Relaxed structures from a DFT study of randomly placed Cl atoms on N sites in TiN (Fm-3m); 5.8 per 100 lattice sites, or 12% of the N sites

They can include metastable forms, forms that only their symmetry keeps from distorting, and reference structures, such as a clean host or a free molecule. Many lattices were held, and may come from another functional. Learned potentials proposed many of the starting structures, and made any amorphous part.

A periodic cell (12 Cl, 92 N and 104 Ti atoms), relaxed in PBEsol with the lattice free:
208
Lattice="6.4592 -8.6211 6.4627 -10.7587 -6.4589 0.0027 4.3125 -6.4694 -10.7819" pbc="T T T"
Ti -2.144 -10.769 -8.664
N -4.275 -15.081 -8.605
N -6.359 -12.925 -8.596
Ti -4.309 -12.912 -8.556
N -2.161 -12.916 -8.612
N -4.254 -10.767 -8.608
N 0.007 -10.849 -8.615
Ti 2.147 -10.779 -8.553
Ti -0.023 -8.867 -8.593
N -2.152 -8.595 -8.619
Ti 4.338 -8.644 -8.606
N 2.13 -8.586 -8.511
Ti 2.446 -6.416 -8.532
Ti -0.032 -12.885 -8.358
N 0.051 -17.269 -6.465
Ti -2.059 -17.16 -6.54
Ti 0.22 -15.155 -6.468
Ti -4.522 -15.142 -6.463
N -4.29 -12.917 -6.463
Ti 6.206 -12.889 -6.496
N 6.447 -10.777 -6.45
Ti -4.059 -10.732 -6.509
N -2.068 -10.636 -6.478
N -4.309 -8.618 -6.487
Ti -2.134 -8.606 -6.482
N 0.012 -8.594 -6.48
Ti 2.149 -8.627 -6.478
N 2.177 -6.449 -6.498
N 2.201 -15.089 -6.445
Cl -2.153 -14.907 -6.448
N -0.003 -12.928 -6.397
Ti 2.168 -12.909 -6.428
N 4.223 -12.907 -6.368
Ti -2.156 -12.606 -6.448
Cl -6.457 -10.775 -6.375
N 2.135 -10.764 -6.428
Ti 0.001 -10.74 -6.436
Ti 4.269 -10.749 -6.379
N 4.238 -8.697 -6.435
Ti 4.349 -6.709 -6.435
Ti -0.008 -6.474 -6.272
Ti 4.235 -15.065 -6.239
Ti 6.505 -15.122 -4.603
Cl -0.095 -19.37 -4.487
Ti 2.205 -6.457 -4.53
Ti -2.177 -6.443 -4.472
Ti -4.268 -12.918 -4.383
N 0.004 -10.785 -4.379
N -2.177 -8.621 -4.353
N -4.309 -6.474 -4.434
N -0.001 -6.468 -4.367
N -2.164 -17.247 -4.269
N 2.135 -17.233 -4.299
Ti 4.307 -17.22 -4.283
N 6.477 -17.154 -4.326
Ti -0.021 -16.991 -4.271
N -4.296 -15.073 -4.331
Ti 2.125 -15.082 -4.298
N -0.035 -15.022 -4.33
N 8.615 -15.046 -4.26
Ti -0.018 -12.98 -4.345
N -2.153 -12.933 -4.323
N 2.143 -12.934 -4.288
Ti 4.301 -12.945 -4.26
N 6.363 -12.941 -4.282
N -4.306 -10.79 -4.343
Ti -2.165 -10.783 -4.322
Ti 2.168 -10.785 -4.31
N 4.299 -10.769 -4.286
Ti 6.459 -10.737 -4.335
Ti -4.342 -8.682 -4.348
N -6.439 -8.646 -4.33
Ti 0.013 -8.641 -4.325
N 2.164 -8.613 -4.307
Ti 4.313 -8.605 -4.256
N 4.332 -6.472 -4.309
Ti 0.012 -4.268 -4.297
N 2.178 -4.323 -4.298
Ti 2.327 -19.353 -4.247
N 4.289 -15.084 -4.241
Ti -2.186 -15.124 -4.061
Ti 8.313 -12.904 -3.965
Ti -6.439 -10.808 -4.015
Ti -4.591 -6.414 -2.499
Ti 0.007 -10.82 -2.422
Ti -0.15 -6.414 -2.44
Ti -2.209 -8.955 -2.294
N -0.005 -8.638 -2.33
Ti -2.052 -4.483 -2.324
Ti 0.225 -2.097 -2.253
Ti 0.082 -19.367 -2.208
Ti 2.134 -17.277 -2.153
N 0.012 -17.221 -2.155
Ti -4.276 -15.136 -2.177
Ti 0.039 -15.085 -2.182
N 2.082 -15.073 -2.159
Ti 4.028 -15.082 -2.19
Cl 6.459 -15.071 -2.191
N -4.21 -12.966 -2.182
Ti -2.144 -12.905 -2.163
N 0 -12.941 -2.175
N -2.126 -10.894 -2.151
Ti -4.297 -10.808 -2.204
Ti 4.283 -10.755 -2.19
N 6.456 -10.692 -2.158
Ti 2.195 -8.897 -2.18
N -4.336 -8.644 -2.194
N 4.32 -8.611 -2.165
N -8.54 -8.54 -2.159
Ti 4.602 -6.494 -2.207
N 0.032 -4.258 -2.18
Ti -2.103 -17.232 -2.115
N -2.126 -15.086 -2.089
Ti 2.129 -12.863 -2.148
N 4.279 -12.934 -2.149
Ti 6.385 -12.634 -2.13
N -6.473 -10.802 -2.07
N 2.131 -10.848 -2.139
Ti -6.45 -8.611 -2.129
N -6.539 -6.472 -2.149
Cl 2.173 -6.477 -2.079
Ti 2.118 -4.061 -2.128
N 8.564 -12.924 -2.027
Cl -2.357 -6.664 -1.972
Ti -0.204 -8.553 -0.407
N 4.3 -15.085 -0.066
N 4.415 -10.778 -0.078
N -6.452 -8.6 -0.055
Ti 4.382 -8.613 -0.053
N 4.447 -6.485 -0.063
Ti -0.072 -4.042 -0.056
N -2.128 -17.252 0.003
Ti 0.014 -17.003 -0.038
N -4.242 -15.086 -0.025
Ti -2.143 -15.098 -0.038
N 0.011 -15.089 -0.024
Ti 2.151 -15.082 0.014
Ti -0.001 -13.17 -0.048
Ti -4.251 -12.955 0.013
Ti 4.339 -12.975 -0.021
N -2.114 -12.945 -0.025
N 2.153 -12.914 -0.016
N 6.389 -12.931 -0.009
Ti 8.341 -12.924 -0.018
N -4.355 -10.87 -0.022
Ti -6.451 -10.785 -0.028
Ti -2.377 -10.8 0.024
Ti 2.441 -10.756 0.004
Ti 6.47 -10.734 0.007
Ti -4.285 -8.881 -0.039
N -2.213 -8.656 -0.021
Ti -8.599 -8.605 0.037
N 2.206 -8.623 -0.01
Cl -4.338 -6.474 -0.043
N -8.685 -6.436 0.012
Ti -6.725 -6.444 0.047
Cl 0.216 -6.381 -0.028
N -6.406 -4.311 0.009
N -2.156 -4.281 0.045
N 2.159 -4.322 0.03
Ti -4.262 -4.051 -0.019
N -0.034 -2.126 -0.023
Ti 0.036 -0.203 0.008
Cl 0.046 -10.785 0.056
Ti 2.488 -6.532 0.345
Ti -2.196 -2.082 0.335
Ti -2.019 -6.462 0.369
Ti -6.433 -8.664 1.927
N -4.238 -12.945 2.032
Ti 4.361 -10.777 1.952
Cl 0.046 -8.618 2.045
Ti 4.376 -6.475 2.011
Ti -2.076 -17.26 2.112
Ti -4.26 -15.123 2.108
N -2.122 -15.095 2.106
Ti -0.012 -15.069 2.132
N 0.021 -13.005 2.129
Ti -2.084 -12.938 2.082
Ti 2.164 -12.882 2.101
N 4.313 -12.924 2.08
N -6.447 -10.777 2.122
N -2.118 -10.785 2.138
N 2.171 -10.781 2.143
N 6.512 -10.785 2.128
N -4.384 -8.599 2.133
N 4.464 -8.64 2.061
Ti -4.323 -10.768 2.166
Ti -2.406 -8.68 2.165
Ti 2.475 -8.692 2.195
Ti 2.182 -4.275 2.188
N -0.002 -4.219 2.176
N -2.163 -6.492 2.329
N 2.148 -6.48 2.276
Ti 0.004 -11.054 2.443
Ti -0.047 -6.175 2.388
Ti -4.021 -12.93 3.966
Ti 4.469 -8.656 4.146
Ti -2.137 -15.106 4.25
N 2.176 -8.627 4.228
N -4.222 -15.043 4.261
Ti -0.023 -12.953 4.342
N -2.085 -12.94 4.298
N 2.145 -12.948 4.289
Ti -2.154 -10.778 4.317
Ti 1.892 -10.787 4.27
Cl 4.264 -10.871 4.412
N -0.096 -10.766 4.425
Cl 4.293 -6.458 4.444

A periodic cell (12 Cl, 92 N and 104 Ti atoms), relaxed in PBEsol with the lattice free:
208
Lattice="-10.7909 -0.0443 -6.4346 -4.2894 8.5916 8.5936 4.3701 8.6483 -8.6099" pbc="T T T"
N -6.371 8.631 -12.892
Ti -4.226 8.651 -12.894
Ti -8.27 6.734 -10.755
Ti -6.346 8.65 -10.766
Ti -2.095 8.606 -10.757
N 0.042 8.633 -10.758
N -8.503 8.704 -10.758
N -4.22 8.652 -10.757
Ti -8.448 10.767 -10.758
Ti -4.232 6.53 -10.747
N -6.292 6.596 -10.741
N -6.346 10.783 -10.75
Ti -4.261 10.777 -10.732
Ti -2.142 10.74 -8.843
N -6.379 4.289 -8.61
N -8.571 6.458 -8.588
Ti -6.431 6.473 -8.556
Ti -2.099 6.483 -8.598
N -4.254 6.558 -8.599
Ti -8.328 8.586 -8.595
N -6.348 8.636 -8.594
Ti -4.259 8.617 -8.601
N -2.111 8.627 -8.609
Ti 0.034 8.709 -8.599
N 2.233 8.669 -8.617
N -8.426 10.765 -8.609
Ti -6.392 10.788 -8.626
N -4.246 10.768 -8.601
Ti -8.485 12.929 -8.578
N -6.374 12.909 -8.601
Ti -8.381 4.373 -8.28
Ti 0.092 6.704 -6.674
N 0.054 8.762 -6.566
N -4.404 4.273 -6.474
Ti -2.428 4.305 -6.505
Ti -4.352 6.453 -6.466
N -8.601 8.581 -6.464
N -4.302 8.584 -6.464
Ti 2.272 8.659 -6.494
N -6.467 10.728 -6.484
Ti -4.501 10.729 -6.475
Cl -2.036 10.846 -6.474
N 2.353 10.826 -6.48
Ti 0.386 10.88 -6.503
Ti -10.644 12.908 -6.465
N -8.532 12.915 -6.467
Ti -6.406 12.924 -6.484
Ti -8.539 15.055 -6.46
Ti -8.651 2.085 -6.383
Ti -6.456 4.314 -6.416
N -6.469 6.447 -6.433
N -2.141 6.381 -6.435
Ti -8.596 6.463 -6.399
N 2.257 6.522 -6.442
Ti -2.189 8.374 -6.449
Ti -6.452 8.555 -6.448
Ti -8.536 10.728 -6.442
N -4.231 12.905 -6.442
N -6.394 15.046 -6.434
N -10.68 15.053 -6.447
Ti -10.672 17.171 -6.399
N -10.779 2.087 -6.336
N -6.491 2.114 -6.34
N -8.621 4.279 -6.327
N -10.769 6.428 -6.311
Ti -10.804 4.262 -6.229
Ti -10.723 8.595 -6.209
Ti 0.226 8.984 -4.638
Ti -10.733 10.713 -4.506
N -8.575 10.728 -4.407
Ti -6.433 10.687 -4.373
Ti 0.388 12.921 -4.35
Ti -10.769 2.117 -4.282
N -8.641 2.119 -4.258
Ti -6.532 2.107 -4.264
Ti -8.618 4.258 -4.304
N -6.535 4.279 -4.274
Ti -4.434 4.263 -4.3
N -2.476 4.291 -4.292
Cl 2.107 4.327 -4.276
Ti -0.614 4.547 -4.295
Ti -10.742 6.397 -4.294
N -8.615 6.417 -4.267
Ti -6.503 6.42 -4.314
N -4.464 6.4 -4.3
Ti -2.486 6.448 -4.289
N -2.195 8.439 -4.288
N -6.507 8.549 -4.314
Ti -4.413 8.535 -4.332
Ti -8.621 8.55 -4.305
Ti -2.383 10.348 -4.298
N -4.375 10.592 -4.332
N 0.144 10.908 -4.329
Ti -4.536 12.587 -4.312
N -10.612 12.892 -4.28
Ti -8.546 12.903 -4.342
N -6.472 12.898 -4.327
Cl -2.093 12.855 -4.331
Cl -4.155 14.983 -4.333
Ti -10.638 15.088 -4.325
N -8.575 15.082 -4.317
Ti -6.616 15.094 -4.319
N -4.443 2.185 -4.21
N -10.755 4.267 -4.224
Cl 0.09 6.681 -4.223
N -10.743 8.55 -4.204
Ti -8.33 10.726 -2.466
N -4.22 12.902 -2.252
N -6.497 2.124 -2.202
Cl 0.043 4.129 -2.195
N -8.622 4.254 -2.153
N -6.498 6.414 -2.17
Ti -2.453 8.304 -2.154
N -8.596 8.582 -2.152
Cl -0.05 8.71 -2.217
N -6.422 10.721 -2.163
Ti -4.485 10.707 -2.19
Ti 0.42 11.078 -2.175
N -8.487 12.918 -2.161
N 0.102 13.034 -2.191
N -6.374 15.074 -2.179
Ti 0.135 15.103 -2.162
N -2.079 15.18 -2.182
Ti -4.34 2.118 -2.142
N -2.145 2.15 -2.139
N -12.809 4.271 -2.141
Ti -10.75 4.274 -2.127
Ti -6.504 4.284 -2.117
N -4.42 4.269 -2.13
Ti -2.42 4.311 -2.083
N -10.756 6.349 -2.133
N -2.214 6.349 -2.135
Ti -12.907 6.401 -2.116
Ti -8.602 6.399 -2.136
Ti -4.395 6.39 -2.12
Ti -10.696 8.32 -2.145
N -12.884 8.394 -2.119
Ti -6.482 8.522 -2.142
N -4.418 8.534 -2.146
Cl -10.671 10.812 -2.058
Cl -1.978 10.813 -2.132
Ti -6.428 12.95 -2.138
Ti -10.435 13.209 -2.147
Ti 0.082 1.816 -1.854
Ti -2.068 13.239 -1.925
Ti -4.257 15.12 -1.928
Ti 0.072 6.36 -1.835
Ti -4.308 12.892 -0.229
N -6.464 4.282 -0.081
N -8.615 6.332 -0.097
N -4.192 10.734 -0.075
N 0.08 10.797 -0.097
N -4.317 2.157 -0.011
Ti -2.134 2.151 -0.015
Ti -8.623 4.258 -0.006
Ti -4.306 4.26 0.024
N -2.157 4.292 0.015
N -12.886 6.382 0.031
Ti -10.761 6.395 0.038
N -4.321 6.417 -0.002
Ti -2.161 6.428 0.01
Ti -6.458 6.461 -0.047
Ti -8.645 8.331 -0.017
N -10.767 8.564 0.013
N -6.486 8.602 -0.011
Ti -4.309 8.556 0.003
N -2.116 8.554 -0.026
N -13.007 10.679 0.043
Cl -8.637 10.745 -0.045
Ti -6.205 10.732 0.047
N -6.439 12.898 -0.017
N -2.051 12.956 -0.012
Ti -8.58 13.18 -0.017
N -4.219 15.106 -0.003
Ti -2.023 15.158 0.005
Ti -12.873 8.488 0.082
Ti -2.147 10.652 0.224
Ti -11.055 10.66 0.307
Ti -6.489 4.591 1.86
Ti -8.652 6.434 1.886
Ti -4.251 10.425 1.95
Ti -1.773 13.011 1.901
N -4.301 4.317 2.139
Ti -2.102 4.335 2.121
Ti -4.259 6.449 2.14
N -4.263 8.484 2.134
Ti -2.07 8.512 2.123
N -8.629 8.574 2.14
Ti -6.521 8.581 2.13
N -6.427 10.757 2.147
N -2.112 6.422 2.152
N -6.471 6.523 2.153
N -12.907 8.531 2.201
Ti -10.745 8.522 2.181
N -2.11 10.746 2.218
Cl -4.178 12.87 2.158
Ti -8.629 10.703 2.377
N -4.174 6.387 4.29
Ti -6.145 6.707 4.296
Ti -4.257 8.442 4.285
N -10.767 8.55 4.315
N -6.465 8.649 4.3
Ti -8.661 8.773 4.303
Ti -2.128 10.359 4.252
Ti -6.71 10.709 4.305
Cl -4.345 10.88 4.306
N -4.265 8.484 6.467
Ti -6.488 8.577 6.454

A periodic cell (12 Cl, 92 N and 104 Ti atoms), relaxed in PBEsol with the lattice free:
208
Lattice="-0.0031 -8.6232 8.6113 -4.2747 8.6121 8.6018 -12.9402 -2.1846 -2.1769" pbc="T T T"
Ti -10.887 -2.184 -0.083
Ti -12.94 -4.138 -0.013
N -12.974 -2.151 -0.004
N -8.69 -2.189 -0.025
Ti -6.348 -2.152 0.048
N -10.904 -0.125 -0.044
N -2.087 0.01 0.011
Ti -8.879 -0.301 0.056
Ti -13.021 -0.094 0.259
Ti -4.081 -0.077 0.306
N -12.954 -4.374 2.107
N -8.637 -4.346 2.102
N -10.802 -2.264 2.124
N -6.475 -2.167 2.099
N -8.643 0.007 2.139
Ti -13.201 2.14 2.148
Ti -10.812 -4.329 2.152
Ti -12.975 -2.24 2.166
Ti -8.623 -2.211 2.159
Ti -4.316 -2.193 2.175
N -2.15 -2.175 2.175
Ti -10.758 -0.306 2.164
N -12.92 -0.036 2.202
Ti -2.144 -0.006 2.174
N -2.176 2.123 2.162
Ti -4.298 2.173 2.201
Ti -12.923 -6.488 2.333
N -4.3 -0.018 2.258
Ti -6.47 -4.357 2.383
Ti -6.483 -0.008 2.363
Ti -8.342 2.191 2.415
Ti -6.464 -2.137 4.078
Ti -6.411 2.144 4.126
Ti -10.834 -6.554 4.247
N -8.64 -6.481 4.24
Ti -12.986 -4.349 4.236
N -10.795 -4.348 4.191
N -12.922 -2.198 4.207
N -12.925 2.126 4.212
N -12.949 -6.496 4.319
Ti -8.623 -4.273 4.263
Ti -4.303 -4.274 4.322
N -2.152 -4.3 4.316
Ti -10.744 -2.169 4.279
N -8.597 -2.175 4.29
N -4.312 -2.151 4.326
Ti -2.137 -2.155 4.283
Ti -8.619 -0.05 4.288
N -14.997 -0.039 4.283
Ti -12.948 -0.011 4.251
N -10.772 -0.037 4.276
N -6.438 -0.008 4.349
Ti -4.26 -0.018 4.31
N -2.143 -0.017 4.318
Ti -15.074 2.128 4.273
N -4.295 2.14 4.32
Ti -2.17 2.12 4.314
Ti -12.972 4.248 4.269
N -15.075 4.267 4.266
N -10.765 4.288 4.29
Ti -4.286 4.309 4.332
N -2.232 4.285 4.307
N -6.475 -4.324 4.359
N -8.597 2.137 4.373
Ti -10.758 2.056 4.469
Ti -10.765 -4.331 6.139
Ti -8.65 -6.467 6.152
Ti -12.898 -2.201 6.173
Ti -12.966 2.087 6.228
Ti -10.812 4.321 6.206
N -10.821 -6.527 6.325
Cl -12.947 -8.676 6.411
Ti -10.563 -8.712 6.363
N -8.655 -8.645 6.43
N -6.48 -6.565 6.442
Ti -13.009 -6.242 6.363
Ti -4.265 -6.194 6.434
Ti -6.53 -4.575 6.381
N -12.924 -4.273 6.437
N -4.287 -4.204 6.448
N -15.054 -2.194 6.441
N -10.833 -2.195 6.431
Ti -8.843 -2.158 6.395
N -2.068 -2.148 6.449
Ti -15.07 -0.07 6.446
N -12.913 -0.051 6.405
Ti -10.76 -0.046 6.398
N -8.6 -0.023 6.428
Ti -6.454 0.042 6.397
N -15.082 2.092 6.395
Ti -8.787 2.138 6.4
Ti -4.02 2.064 6.432
Ti -15.071 4.236 6.403
N -12.937 4.267 6.437
N -4.297 4.292 6.368
Ti -6.459 4.617 6.418
Ti -8.623 6.217 6.449
N -15.092 6.401 6.406
N -2.152 -6.468 6.459
N -8.638 -4.334 6.461
Ti -2.134 -4.33 6.455
Cl -6.427 -2.233 6.48
Ti -4.025 -2.141 6.453
N -4.263 -0.021 6.45
Ti -2.147 0.004 6.461
N -10.81 2.12 6.502
Cl -6.387 2.298 6.498
N -8.633 4.235 6.475
Ti -11.142 -6.818 8.249
Ti -4.275 4.305 8.318
Cl -6.518 -8.485 8.542
N -13.075 -6.65 8.557
Cl -8.67 -6.471 8.597
N -4.281 -6.451 8.61
Ti -2.382 -6.454 8.596
Ti -6.17 -6.161 8.625
Ti -13.247 -4.635 8.618
Cl -10.785 -4.412 8.587
N -2.165 -4.311 8.592
N -6.362 -4.164 8.606
Ti -4.282 -4.233 8.601
Cl -12.85 -2.298 8.6
Ti -15.303 -2.209 8.581
N -8.456 -2.069 8.587
N -4.283 -2.122 8.609
Ti -2.155 -2.114 8.611
Ti -10.469 -1.936 8.571
N -15.099 -0.095 8.568
N -10.694 -0.05 8.58
Ti -13.038 0.032 8.55
Ti -8.462 -0.022 8.635
N -6.384 0.016 8.625
Ti -4.288 -0.006 8.558
Ti -10.398 1.837 8.624
Ti -14.964 2.017 8.554
N -8.437 2.14 8.605
N -4.28 2.139 8.592
Cl -12.696 2.273 8.574
Cl -10.79 4.189 8.589
N -15.177 4.255 8.567
Ti -8.355 4.321 8.602
N -6.364 4.295 8.608
Ti -13.234 4.532 8.582
N -4.282 6.356 8.582
N -8.535 6.465 8.608
Ti -6.432 6.453 8.639
Ti -4.285 8.335 8.62
Ti -8.327 -4.024 8.655
Ti -6.387 -2.09 8.9
Ti -6.401 2.119 8.897
Cl -10.742 -6.464 10.626
N -6.365 -6.457 10.69
N -12.916 -4.353 10.723
Ti -2.189 -4.374 10.742
Ti -15.103 -4.342 10.749
N -15.059 -2.211 10.724
N -10.761 -2.095 10.72
Ti -15.035 -0.067 10.687
N -12.92 -0.045 10.711
N -8.564 0.01 10.71
N -15.084 2.095 10.707
N -10.737 2.119 10.724
Cl -4.339 4.268 10.725
N -8.6 -4.305 10.761
Ti -6.432 -4.306 10.809
N -4.305 -4.302 10.781
Ti -8.591 -2.162 10.774
Ti -4.265 -2.167 10.814
N -2.24 -2.192 10.766
N -4.342 -0.104 10.765
Ti -10.796 -0.033 10.768
Ti -6.394 0.021 10.794
Ti -4.234 1.887 10.802
Ti -8.59 2.187 10.776
N -8.7 4.299 10.761
Ti -6.701 4.327 10.816
N -6.436 -2.14 10.864
Ti -12.982 2.104 10.917
N -6.418 2.178 10.852
Ti -10.749 -4.045 11.007
Ti -12.935 -2.182 11.008
Ti -8.571 -0.013 12.653
N -15.085 -0.065 12.85
Ti -12.943 -0.048 12.836
N -10.756 -0.015 12.8
N -4.28 2.135 12.831
Ti -8.55 -4.306 12.918
N -6.438 -4.298 12.931
Ti -15.138 -2.189 12.9
Ti -10.698 -2.152 12.922
N -4.307 -2.16 12.926
N -8.591 -2.133 12.934
Ti -6.471 -2.107 12.906
N -6.449 0.009 12.937
Ti -4.282 -0.027 12.919
Ti -10.665 2.128 12.874
N -8.593 2.141 12.923
Ti -6.495 2.142 12.898
N -12.933 -2.202 12.952
Ti -11.028 -0.026 14.747
Ti -4.279 2.159 14.788
Ti -12.907 -2.232 14.98
Ti -4.252 -2.161 15.029
N -10.748 -2.161 15.058
N -6.43 -2.042 15.065
Cl -8.638 0.014 15.118
Ti -6.175 -0.017 15.072
N -4.222 0.005 15.079
